Relaxed surfaces of KNaCu6S4 (R-3m)

Miller indices refer to the conventional cell with roughly a = 5.1 Å, c = 35.0 Å. A slab's termination, or an adsorbate's site, needn't be the most stable one. Unless it was free, the lattice is the bulk crystal's, which may come from another functional.

A (0001) slab (6 Cu, 1 K, 1 Na and 4 S atoms), relaxed in r2SCAN+rVV10 with the first 6 atoms held:
12
Lattice="5.0587 0 0 -2.5294 4.381 0 0 0 26.0061" pbc="T T F"
Cu 0 1.463 10.626
Cu -1.263 3.65 10.626
Cu 1.263 3.65 10.626
S 0 0 12.225
K 2.529 1.46 13.623
S 0 2.921 15.02
Na 0 0 8.061
S 0 2.921 8.969
Cu 0 1.461 16.633
Cu -1.264 3.65 16.633
Cu 1.264 3.65 16.633
S 0 0 18.196
